Relaxed structures: Fd-3m TiW(110) [bcc (110)] on Pnma YScO3(100)

3 cells of TiW(110) on 2 of YScO3(100), with [1-1-2] along [010]; the film is strained by +1.6% and −1.4% in the plane and −0.1% along its normal. The learned potential PET-MAD placed the film on the substrate, for up to three pairs of terminations. DFT then relaxed up to 6 Å on each side of the interface, with the rest of the substrate held and the rest of the film rigid, and the same atoms of each slab alone.

The interface (84 O, 28 Sc, 36 Ti, 36 W and 28 Y atoms), relaxed in r2SCAN+rVV10:
212
Lattice="0 7.8883 0 -10.8338 0 0 0 0 46.08" pbc="T T F"
O -7.402 0.138 7.119
O -1.985 0.138 7.119
O -7.402 3.809 7.118
O -1.985 3.809 7.118
O -10.26 1.974 7.566
O -4.843 1.974 7.566
Y -8.038 5.918 7.792
Y -2.621 5.918 7.792
Sc -5.586 0.116 7.975
Sc -0.169 0.116 7.975
Sc -5.587 3.831 7.974
Sc -0.17 3.831 7.974
Y -8.18 1.975 8.129
Y -2.763 1.975 8.129
O -5.923 5.918 8.129
O -0.506 5.918 8.129
O -9.261 4.487 9.074
O -3.844 4.487 9.074
O -9.26 7.346 9.074
O -3.843 7.346 9.074
O -6.433 0.506 9.723
O -1.016 0.506 9.723
O -6.435 3.435 9.721
O -1.018 3.435 9.721
O -8.845 1.973 10.396
O -3.428 1.973 10.396
Y -10.686 5.917 10.39
Y -5.269 5.917 10.39
Sc -8.161 0.02 10.759
Sc -2.744 0.02 10.759
Sc -8.161 3.925 10.759
Sc -2.744 3.925 10.759
O -7.448 5.917 11.006
O -2.031 5.917 11.006
Y -5.531 1.973 11.15
Y -0.114 1.973 11.15
O -9.79 4.484 11.904
O -4.373 4.484 11.904
O -9.788 7.349 11.905
O -4.371 7.349 11.905
O -7.1 0.532 12.516
O -1.683 0.532 12.516
O -7.1 3.413 12.516
O -1.683 3.413 12.516
O -10.132 1.972 13.291
O -4.715 1.972 13.291
Y -8.228 5.916 13.254
Y -2.811 5.916 13.254
Sc -5.417 0 13.617
Sc 0 0 13.617
Sc -5.417 3.944 13.617
Sc 0 3.944 13.617
O -6.119 5.916 13.943
O -0.702 5.916 13.943
Y -8.023 1.972 13.981
Y -2.606 1.972 13.981
O -9.151 4.476 14.719
O -3.734 4.476 14.719
O -9.151 7.357 14.719
O -3.734 7.357 14.719
O -6.442 0.532 15.373
O -1.025 0.532 15.373
O -6.442 3.413 15.373
O -1.025 3.413 15.373
O -8.827 1.972 16.149
O -3.41 1.972 16.149
Y -10.731 5.916 16.111
Y -5.314 5.916 16.111
Sc -8.125 0 16.475
Sc -2.708 0 16.475
Sc -8.125 3.944 16.475
Sc -2.708 3.944 16.475
Y -5.519 1.972 16.838
Y -0.103 1.972 16.838
O -7.423 5.916 16.801
O -2.006 5.916 16.801
O -9.809 4.476 17.576
O -4.392 4.476 17.576
O -9.809 7.357 17.576
O -4.392 7.357 17.576
O -7.1 0.532 18.23
O -1.683 0.532 18.23
O -7.1 3.413 18.23
O -1.683 3.413 18.23
O -10.132 1.972 19.006
O -4.715 1.972 19.006
Y -8.228 5.916 18.968
Y -2.811 5.916 18.968
Sc -5.417 0 19.332
Sc 0 0 19.332
Sc -5.417 3.944 19.332
Sc 0 3.944 19.332
Y -8.023 1.972 19.696
Y -2.606 1.972 19.696
O -6.119 5.916 19.658
O -0.702 5.916 19.658
O -9.151 4.476 20.434
O -3.734 4.476 20.434
O -9.151 7.357 20.434
O -3.734 7.357 20.434
O -6.464 0.505 21.049
O -1.039 0.551 21.049
O -6.443 3.39 21.077
O -1.019 3.467 21.078
Y -10.72 5.897 21.836
Y -5.293 5.964 21.844
O -8.813 1.983 21.89
O -3.356 2.002 21.909
Sc -8.114 3.957 22.149
Sc -2.688 4.014 22.195
Sc -8.14 7.875 22.17
Sc -2.682 7.879 22.181
Y -5.493 1.904 22.486
Y -0.138 1.988 22.527
O -7.409 5.927 22.455
O -1.981 5.948 22.563
O -9.77 4.492 23.338
O -9.765 7.297 23.308
O -4.404 7.474 23.253
O -4.294 4.603 23.372
O -7.105 0.543 23.879
O -1.623 0.484 23.909
O -1.608 3.429 23.873
O -7.151 3.619 23.974
O -10.216 1.953 24.61
O -4.921 2.083 24.59
Y -8.148 5.819 24.615
Y -2.893 6.057 24.764
Sc -5.515 0.071 25.114
Y -8.156 2.015 25.13
Y -2.821 2 25.096
Sc -0.041 3.956 25.065
Sc -5.445 4.054 25.052
Sc -10.794 7.841 25.054
O -6.001 5.995 25.26
O -0.758 5.905 25.465
O -3.593 0.018 25.881
O -9.037 7.274 26.081
O -3.688 4.038 26.276
O -9.039 4.178 26.261
Ti -0.79 5.877 27.497
Ti -8.822 5.893 27.645
Ti -4.15 0.314 27.741
W -9.618 0.632 27.823
Ti -5.047 3.081 27.764
Ti -7.757 3.344 27.794
W -6.13 5.91 27.814
W -6.851 0.687 27.914
Ti -1.387 0.726 27.884
W -10.506 3.182 27.867
W -2.262 3.208 27.858
W -3.393 5.615 27.964
W -5.997 1.915 29.999
W -3.281 1.89 30.011
Ti -8.736 1.962 30.03
Ti -4.228 4.529 29.999
Ti -1.473 4.548 29.965
W -9.609 4.592 30.002
W -6.933 4.579 29.984
Ti -5.133 7.133 30.024
W -10.528 7.179 29.962
Ti -7.843 7.188 29.99
W -2.393 7.157 30.012
Ti -0.57 1.928 30.065
W -6.928 0.628 32.248
Ti -4.21 0.612 32.23
Ti -1.5 0.611 32.233
Ti -5.101 3.222 32.223
W -10.522 3.259 32.247
Ti -7.804 3.276 32.235
W -2.386 3.252 32.249
Ti -8.741 5.899 32.23
W -6.024 5.879 32.248
W -3.312 5.878 32.244
Ti -0.608 5.892 32.208
W -9.623 0.628 32.252
Ti -8.72 1.949 34.474
W -6.012 1.949 34.474
W -3.304 1.949 34.474
Ti -0.595 1.949 34.474
W -9.623 4.578 34.474
W -6.915 4.578 34.474
Ti -4.206 4.578 34.474
Ti -1.498 4.578 34.474
W -10.526 7.208 34.474
Ti -7.818 7.208 34.474
Ti -5.109 7.208 34.474
W -2.401 7.208 34.474
W -9.618 0.639 36.734
W -6.919 0.624 36.734
Ti -4.207 0.631 36.691
Ti -1.498 0.634 36.694
W -10.53 3.254 36.734
Ti -7.818 3.261 36.691
Ti -5.109 3.263 36.694
W -2.395 3.268 36.734
Ti -8.72 5.893 36.694
W -6.006 5.898 36.734
W -3.307 5.883 36.734
Ti -0.596 5.89 36.691
W -6.003 1.947 38.793
W -3.305 1.935 38.788
W -9.614 4.577 38.793
W -6.916 4.565 38.788
W -10.528 7.194 38.788
W -2.392 7.206 38.793
Ti -0.605 1.929 38.973
Ti -8.703 1.965 38.968
Ti -4.216 4.558 38.973
Ti -1.48 4.594 38.968
Ti -7.827 7.187 38.973
Ti -5.091 7.224 38.968

The strained slab of Fd-3m TiW(110) [bcc (110)] alone (36 Ti and 36 W atoms), relaxed in r2SCAN+rVV10:
72
Lattice="0 7.8883 0 -10.8338 0 0 0 0 25.6" pbc="T T F"
Ti -4.237 0.657 7.173
Ti -1.47 0.744 7.174
Ti -7.848 3.287 7.173
Ti -5.082 3.373 7.174
Ti -0.626 5.917 7.173
Ti -8.693 6.003 7.174
W -9.613 0.743 7.396
W -6.93 0.657 7.397
W -10.541 3.286 7.397
W -2.39 3.373 7.396
W -3.319 5.915 7.397
W -6.001 6.002 7.396
W -6.006 2.025 9.437
W -3.314 2.006 9.437
W -6.926 4.635 9.437
W -9.617 4.654 9.437
W -10.537 7.264 9.437
W -2.394 7.284 9.437
Ti -8.72 2.02 9.466
Ti -0.6 2.01 9.468
Ti -4.211 4.64 9.468
Ti -1.497 4.649 9.466
Ti -7.822 7.269 9.468
Ti -5.109 7.279 9.467
W -9.626 0.693 11.697
W -6.916 0.708 11.697
Ti -4.2 0.714 11.675
Ti -1.508 0.687 11.675
W -10.528 3.338 11.697
Ti -7.812 3.344 11.675
Ti -5.12 3.316 11.675
W -2.403 3.323 11.697
Ti -8.731 5.946 11.675
W -6.015 5.952 11.697
W -3.305 5.967 11.697
Ti -0.589 5.973 11.675
Ti -8.723 2.015 13.918
W -6.014 2.015 13.918
W -3.306 2.015 13.918
Ti -0.598 2.015 13.918
W -9.626 4.645 13.918
W -6.917 4.645 13.918
Ti -4.209 4.645 13.918
Ti -1.5 4.645 13.918
W -10.529 7.274 13.918
Ti -7.82 7.274 13.918
Ti -5.112 7.274 13.918
W -2.403 7.274 13.918
Ti -4.21 0.698 16.135
Ti -1.5 0.701 16.137
Ti -7.821 3.327 16.135
Ti -5.112 3.33 16.137
Ti -8.723 5.96 16.137
Ti -0.598 5.957 16.135
W -9.62 0.706 16.177
W -6.921 0.691 16.177
W -10.532 3.321 16.177
W -2.397 3.335 16.177
W -6.009 5.965 16.177
W -3.31 5.95 16.177
W -6.006 2.014 18.236
W -3.307 2.002 18.231
W -9.617 4.644 18.236
W -6.919 4.632 18.231
W -10.53 7.261 18.231
W -2.394 7.273 18.236
Ti -8.705 2.032 18.411
Ti -0.607 1.995 18.416
Ti -4.218 4.625 18.416
Ti -1.483 4.661 18.411
Ti -7.83 7.254 18.416
Ti -5.094 7.291 18.411
